Relaxed surfaces of Tb2Ni2Cd (Cmmm)

Miller indices refer to the conventional cell with roughly a = 3.9 Å, b = 14.2 Å, c = 3.6 Å. A slab's termination, or an adsorbate's site, needn't be the most stable one. Unless it was free, the lattice is the bulk crystal's, which may come from another functional.

A (010) slab with F added as an adsorbate (Cd8FNi16Tb16), relaxed in r2SCAN with the first 20 atoms held:
41
Lattice="0 7.7742 0 -7.3176 -3.8871 0 0 0 27.6144" pbc="T T F"
Cd -5.488 -1.944 6.525
Cd -5.488 1.944 6.525
Cd -1.829 1.944 6.525
Cd -1.829 5.831 6.525
Tb -3.659 0 8.441
Tb 0 0 8.441
Tb -3.659 3.887 8.441
Tb 0 3.887 8.441
Ni -5.488 -1.944 9.288
Ni -5.488 1.944 9.288
Ni -1.829 1.944 9.288
Ni -1.829 5.831 9.288
Ni -5.488 0 10.687
Ni -1.829 0 10.687
Ni -5.488 3.887 10.687
Ni -1.829 3.887 10.687
Tb -3.659 -1.944 11.58
Tb -3.659 1.944 11.58
Tb 0 1.944 11.58
Tb 0 5.831 11.58
Cd -5.488 0 13.539
Cd -1.833 0 13.528
Cd -5.488 3.887 13.52
Cd -1.826 3.887 13.528
Tb -3.637 1.938 15.489
Tb -0.022 1.95 15.489
Tb -3.637 5.837 15.489
Tb -0.022 5.825 15.489
Ni -5.488 3.887 16.3
Ni -5.488 0 16.456
Ni -1.844 0 16.451
Ni -1.814 3.887 16.451
Ni -5.488 -2.015 17.647
Ni -5.488 2.015 17.647
Ni -1.829 1.944 17.838
Ni -1.829 5.831 17.838
Tb -0.046 0 18.591
Tb -3.613 3.887 18.591
Tb -7.207 0 18.755
Tb -3.769 0 18.755
F -5.488 0 20.202

A (010) slab with F added as an adsorbate (Cd8FNi16Tb16), relaxed in r2SCAN with the first 20 atoms held:
41
Lattice="0 7.7742 0 -7.3176 -3.8871 0 0 0 27.6144" pbc="T T F"
Cd -5.488 -1.944 6.525
Cd -5.488 1.944 6.525
Cd -1.829 1.944 6.525
Cd -1.829 5.831 6.525
Tb -3.659 0 8.441
Tb 0 0 8.441
Tb -3.659 3.887 8.441
Tb 0 3.887 8.441
Ni -5.488 -1.944 9.288
Ni -5.488 1.944 9.288
Ni -1.829 1.944 9.288
Ni -1.829 5.831 9.288
Ni -5.488 0 10.687
Ni -1.829 0 10.687
Ni -5.488 3.887 10.687
Ni -1.829 3.887 10.687
Tb -3.659 -1.944 11.58
Tb -3.659 1.944 11.58
Tb 0 1.944 11.58
Tb 0 5.831 11.58
Cd -5.502 0 13.526
Cd -1.818 0 13.528
Cd -5.5 3.887 13.528
Cd -1.815 3.887 13.526
Tb -3.659 -1.944 15.465
Tb -3.659 1.944 15.465
Tb 0 1.935 15.494
Tb 0 5.839 15.494
Ni -5.483 0 16.386
Ni -1.863 0 16.424
Ni -5.455 3.887 16.424
Ni -1.834 3.887 16.386
Ni -5.468 -1.932 17.74
Ni -5.468 1.932 17.74
Ni -1.849 1.955 17.74
Ni -1.849 5.819 17.74
Tb -3.663 0 18.606
Tb -3.654 3.887 18.606
Tb 0 3.887 18.618
Tb 0 0 18.831
F 0 0 20.87
